Relaxed structures: P-4m2 Si3Ge(112) [diamond structure (110)] on R-3m KLaTe2(10-14)

3 cells of Si3Ge(112) on 3 of KLaTe2(10-14), with [20-1] along [20-2-1]; the film is strained by +5.0% and +2.6% in the plane and −1.8% along its normal. The learned potential PET-MAD placed the film on the substrate, for up to three pairs of terminations. DFT then relaxed up to 6 Å on each side of the interface, with the rest of the substrate held and the rest of the film rigid, and the same atoms of each slab alone.

The interface (Ge36H12K18La18Si108Te36), relaxed in r2SCAN+rVV10:
228
Lattice="0 9.7339 0 -14.0752 0 0 0 0 56" pbc="T T F"
Te -14.07 1.091 6.957
Te -9.379 1.091 6.957
Te -4.687 1.091 6.957
K -11.725 8.154 7.105
K -7.033 8.154 7.105
K -2.341 8.154 7.105
La -11.726 3.167 7.338
La -7.035 3.167 7.338
La -2.343 3.167 7.338
Te -9.384 5.429 7.263
Te -4.692 5.429 7.263
Te 0 5.429 7.263
K -9.383 0.673 10.48
K -4.692 0.673 10.48
K 0 0.673 10.48
Te -11.73 3.317 10.459
Te -7.038 3.317 10.459
Te -2.347 3.317 10.459
La -9.383 5.57 10.487
La -4.691 5.57 10.487
La 0.001 5.57 10.487
Te -11.734 7.782 10.625
Te -7.042 7.782 10.625
Te -2.35 7.782 10.625
Te -9.383 5.584 13.735
Te -4.692 5.584 13.735
Te 0 5.584 13.735
K -11.729 2.95 13.87
K -7.038 2.95 13.87
K -2.346 2.95 13.87
La -11.729 7.816 13.87
La -7.038 7.816 13.87
La -2.346 7.816 13.87
Te -9.383 0.315 14.004
Te -4.692 0.315 14.004
Te 0 0.315 14.004
Te -11.729 7.846 17.111
Te -7.038 7.846 17.111
Te -2.346 7.846 17.111
La -9.383 0.344 17.245
La -4.692 0.344 17.245
La 0 0.344 17.245
K -9.383 5.211 17.245
K -4.692 5.211 17.245
K 0 5.211 17.245
Te -11.729 2.576 17.38
Te -7.038 2.576 17.38
Te -2.346 2.576 17.38
Te -14.046 0.414 20.457
Te -9.334 0.429 20.506
Te -4.767 0.44 20.532
La -2.342 2.648 20.576
La -11.7 2.738 20.577
La -7.066 2.703 20.565
Te -0.02 4.923 20.659
K -11.751 7.524 20.692
K -7.011 7.505 20.666
K -2.353 7.559 20.726
Te -4.717 4.863 20.848
Te -9.326 4.94 21.013
Te -11.699 2.655 23.632
Te -2.315 2.552 23.669
La -0.038 4.708 23.905
K -13.994 0.183 24.029
K -9.491 9.666 23.995
La -4.582 4.701 24.134
K -4.619 0.082 24.205
Te -6.728 7.09 24.261
La -9.602 5.024 24.48
Te -2.372 7.011 24.472
Te -7.182 2.778 24.729
Te -12.162 7.149 24.659
Si -1.687 0.154 26.783
Si -4.059 3.401 26.85
Si -11.012 3.48 26.787
Ge -13.427 4.044 26.764
Si -6.769 6.45 26.813
Ge -9.107 7.222 26.773
Si -11.08 1.069 26.87
Si -13.419 6.495 26.936
Si -1.571 7.501 26.913
Si -6.398 4.02 26.964
Ge -3.762 1.095 27.346
Si -9.189 9.594 27.331
Si -12.296 0.1 28.648
Si -2.911 6.552 28.64
Ge -5.261 7.339 28.575
Si -5.369 0.035 28.7
Si -7.607 0.891 28.707
Ge -0.527 0.973 28.741
Si -0.571 3.4 28.728
Si -2.861 4.178 28.737
Si -7.727 3.282 28.768
Ge -10.005 4.151 28.824
Si -12.261 7.438 28.764
Si -10.038 6.565 28.866
Si -8.823 0.072 30.609
Si -1.778 0.13 30.627
Ge -11.15 0.91 30.623
Si -4.077 0.908 30.592
Si -4.087 3.328 30.589
Ge -6.416 4.142 30.618
Si -13.485 4.172 30.638
Si -13.518 6.582 30.604
Si -6.47 6.589 30.594
Si -8.771 7.412 30.645
Ge -1.763 7.426 30.605
Si -11.205 3.335 30.699
Si -12.355 0.107 32.548
Si -5.281 0.084 32.513
Ge -7.608 0.912 32.536
Si -0.581 0.915 32.526
Si -0.589 3.328 32.513
Si -7.663 3.352 32.548
Si -9.964 4.159 32.526
Ge -2.916 4.156 32.536
Si -9.973 6.573 32.513
Si -2.972 6.597 32.548
Ge -12.3 7.401 32.536
Si -5.272 7.404 32.526
Si -1.768 0.091 34.416
Si -11.143 0.922 34.429
Ge -4.095 0.919 34.439
Si -11.151 3.336 34.416
Ge -13.478 4.164 34.439
Si -6.451 4.167 34.429
Si -6.459 6.581 34.416
Ge -8.786 7.409 34.439
Si -1.759 7.412 34.429
Si -8.842 0.115 34.451
Si -4.15 3.36 34.451
Si -13.534 6.604 34.451
Si -12.329 0.099 36.319
Si -7.629 0.93 36.332
Ge -0.581 0.927 36.342
Si -7.638 3.344 36.319
Ge -9.965 4.172 36.342
Si -2.937 4.175 36.332
Si -2.946 6.588 36.319
Si -12.321 7.419 36.332
Ge -5.273 7.416 36.342
Si -5.329 0.123 36.354
Si -0.637 3.367 36.354
Si -10.02 6.612 36.354
Si -8.816 0.106 38.222
Ge -11.143 0.935 38.245
Si -4.116 0.938 38.236
Si -4.125 3.351 38.222
Si -13.499 4.182 38.236
Ge -6.451 4.179 38.245
Si -13.508 6.596 38.222
Si -8.808 7.427 38.236
Ge -1.76 7.424 38.245
Si -1.815 0.13 38.257
Si -11.199 3.375 38.257
Si -6.507 6.62 38.257
Si -5.303 0.114 40.125
Ge -7.63 0.942 40.148
Si -0.603 0.945 40.139
Si -0.611 3.359 40.125
Si -9.986 4.19 40.139
Ge -2.938 4.187 40.148
Si -9.995 6.603 40.125
Ge -12.322 7.431 40.148
Si -5.294 7.434 40.139
Si -12.377 0.138 40.16
Si -7.685 3.382 40.16
Si -2.994 6.627 40.16
Si -1.79 0.122 42.028
Si -11.164 0.953 42.042
Si -11.173 3.366 42.028
Si -6.473 4.197 42.042
Si -6.481 6.611 42.028
Si -1.781 7.442 42.042
Si -8.864 0.145 42.063
Ge -4.117 0.95 42.051
Si -4.172 3.39 42.063
Ge -13.5 4.194 42.051
Si -13.556 6.635 42.063
Ge -8.808 7.439 42.051
Si -12.344 0.109 43.923
Si -7.644 0.946 43.942
Si -7.652 3.353 43.923
Si -2.953 4.191 43.942
Si -2.961 6.598 43.923
Si -12.336 7.435 43.942
Si -5.344 0.146 43.967
Ge -0.596 0.947 43.954
Si -0.652 3.391 43.967
Ge -9.979 4.191 43.954
Si -10.035 6.636 43.967
Ge -5.288 7.436 43.954
Si -8.834 0.106 45.824
Si -4.114 0.955 45.833
Si -4.142 3.351 45.824
Si -13.497 4.2 45.833
Si -13.525 6.595 45.824
Si -8.805 7.444 45.833
Si -1.838 0.132 45.859
Ge -11.152 0.943 45.855
Si -11.221 3.377 45.859
Ge -6.46 4.187 45.855
Si -6.53 6.621 45.859
Ge -1.768 7.432 45.855
Si -12.43 0.11 47.705
Si -5.323 0.107 47.673
Ge -7.599 0.948 47.692
Si -0.585 0.97 47.676
Si -7.738 3.354 47.705
Si -0.631 3.352 47.673
Si -9.969 4.215 47.676
Ge -2.907 4.193 47.692
Si -10.015 6.596 47.673
Si -3.046 6.599 47.705
Ge -12.29 7.438 47.692
Si -5.277 7.459 47.676
H -8.243 0.439 48.995
H -1.213 0.53 48.959
H -11.808 0.583 48.98
H -4.697 0.567 48.951
H -3.551 3.684 48.995
H -10.597 3.774 48.959
H -7.116 3.828 48.98
H -0.005 3.812 48.951
H -12.934 6.928 48.995
H -5.905 7.019 48.959
H -9.389 7.057 48.951
H -2.424 7.073 48.98

The strained slab of P-4m2 Si3Ge(112) [diamond structure (110)] alone (Ge36H12Si108), relaxed in r2SCAN+rVV10:
156
Lattice="0 9.7339 0 -14.0752 0 0 0 0 35.84" pbc="T T F"
Ge -4.213 0.949 6.799
Ge -13.596 4.195 6.8
Ge -8.905 7.438 6.8
Si -11.083 1.033 7.087
Si -6.391 4.277 7.086
Si -1.7 7.523 7.086
Si -2.092 0.028 7.574
Si -4.36 3.229 7.598
Si -11.477 3.272 7.576
Si -13.744 6.475 7.597
Si -6.785 6.516 7.575
Si -9.052 9.718 7.598
Si -12.337 0.188 8.874
Si -5.266 0.282 8.903
Si -7.526 1.067 8.931
Ge -0.509 1.115 8.901
Si -7.646 3.432 8.874
Si -0.574 3.528 8.903
Si -2.834 4.312 8.931
Ge -9.893 4.358 8.902
Si -2.954 6.676 8.873
Si -9.957 6.772 8.904
Si -12.217 7.557 8.93
Ge -5.201 7.603 8.902
Si -8.834 0.186 10.771
Si -1.819 0.22 10.802
Ge -11.162 1.021 10.802
Si -4.107 1.03 10.81
Si -4.141 3.43 10.771
Si -11.205 3.465 10.803
Si -13.492 4.279 10.811
Ge -6.47 4.264 10.801
Si -13.525 6.678 10.77
Si -6.512 6.708 10.803
Si -8.798 7.521 10.811
Ge -1.779 7.51 10.801
Si -12.377 0.219 12.726
Si -5.303 0.195 12.691
Ge -7.63 1.023 12.714
Si -0.603 1.026 12.705
Si -0.612 3.44 12.691
Si -7.686 3.464 12.726
Si -9.986 4.271 12.705
Ge -2.938 4.268 12.714
Si -9.995 6.684 12.691
Si -2.994 6.708 12.726
Ge -12.322 7.513 12.714
Si -5.295 7.516 12.705
Si -8.864 0.227 14.629
Si -1.79 0.203 14.594
Si -11.165 1.034 14.608
Ge -4.117 1.031 14.617
Si -11.173 3.447 14.594
Si -4.172 3.471 14.629
Ge -13.5 4.276 14.617
Si -6.473 4.279 14.608
Si -13.556 6.716 14.629
Si -6.482 6.692 14.594
Ge -8.809 7.52 14.617
Si -1.781 7.523 14.608
Si -12.352 0.21 16.497
Si -5.351 0.234 16.532
Si -7.652 1.042 16.511
Ge -0.604 1.038 16.52
Si -7.66 3.455 16.497
Si -0.659 3.479 16.532
Ge -9.987 4.283 16.52
Si -2.96 4.286 16.511
Si -10.043 6.723 16.532
Si -2.968 6.7 16.497
Si -12.343 7.531 16.511
Ge -5.295 7.528 16.52
Si -8.839 0.218 18.4
Si -1.838 0.242 18.435
Ge -11.165 1.046 18.423
Si -4.138 1.049 18.414
Si -11.221 3.486 18.435
Si -4.147 3.463 18.4
Si -13.522 4.294 18.414
Ge -6.474 4.291 18.423
Si -13.53 6.707 18.4
Si -6.529 6.731 18.435
Si -8.83 7.538 18.414
Ge -1.782 7.535 18.423
Si -12.399 0.249 20.338
Si -5.325 0.226 20.303
Ge -7.652 1.054 20.326
Si -0.625 1.057 20.317
Si -7.708 3.494 20.338
Si -0.633 3.47 20.303
Si -10.008 4.301 20.317
Ge -2.961 4.298 20.326
Si -10.017 6.715 20.303
Si -3.016 6.739 20.338
Ge -12.344 7.543 20.326
Si -5.317 7.546 20.317
Si -1.812 0.233 22.206
Si -8.886 0.257 22.241
Si -11.187 1.064 22.22
Ge -4.139 1.061 22.229
Si -11.195 3.478 22.206
Si -4.194 3.502 22.241
Ge -13.522 4.306 22.229
Si -6.495 4.309 22.22
Si -13.578 6.746 22.241
Si -6.504 6.722 22.206
Ge -8.831 7.551 22.229
Si -1.803 7.553 22.22
Si -12.367 0.22 24.102
Si -5.366 0.258 24.145
Si -7.667 1.058 24.12
Ge -0.618 1.058 24.132
Si -7.675 3.465 24.102
Si -0.674 3.502 24.145
Ge -10.002 4.303 24.132
Si -2.975 4.302 24.12
Si -10.058 6.747 24.145
Si -2.983 6.709 24.102
Si -12.358 7.547 24.12
Ge -5.31 7.547 24.132
Si -8.856 0.217 26.002
Si -1.86 0.244 26.038
Ge -11.174 1.054 26.033
Si -4.136 1.067 26.011
Si -11.244 3.488 26.038
Si -4.164 3.462 26.002
Si -13.52 4.311 26.011
Ge -6.482 4.299 26.033
Si -13.548 6.707 26.002
Si -6.552 6.733 26.038
Ge -1.791 7.543 26.033
Si -8.828 7.556 26.011
Si -12.452 0.221 27.883
Si -5.345 0.218 27.851
Ge -7.621 1.06 27.87
Si -0.608 1.081 27.854
Si -7.76 3.466 27.883
Si -0.654 3.463 27.851
Si -9.991 4.326 27.854
Ge -2.929 4.304 27.87
Si -10.037 6.708 27.851
Si -3.069 6.711 27.883
Ge -12.313 7.549 27.87
Si -5.299 7.571 27.854
H -1.236 0.641 29.137
H -4.72 0.679 29.129
H -10.619 3.886 29.137
H -0.028 3.924 29.129
H -5.927 7.13 29.137
H -9.411 7.168 29.129
H -8.265 0.55 29.173
H -11.83 0.695 29.158
H -3.573 3.795 29.173
H -7.138 3.939 29.158
H -12.957 7.04 29.173
H -2.447 7.184 29.158
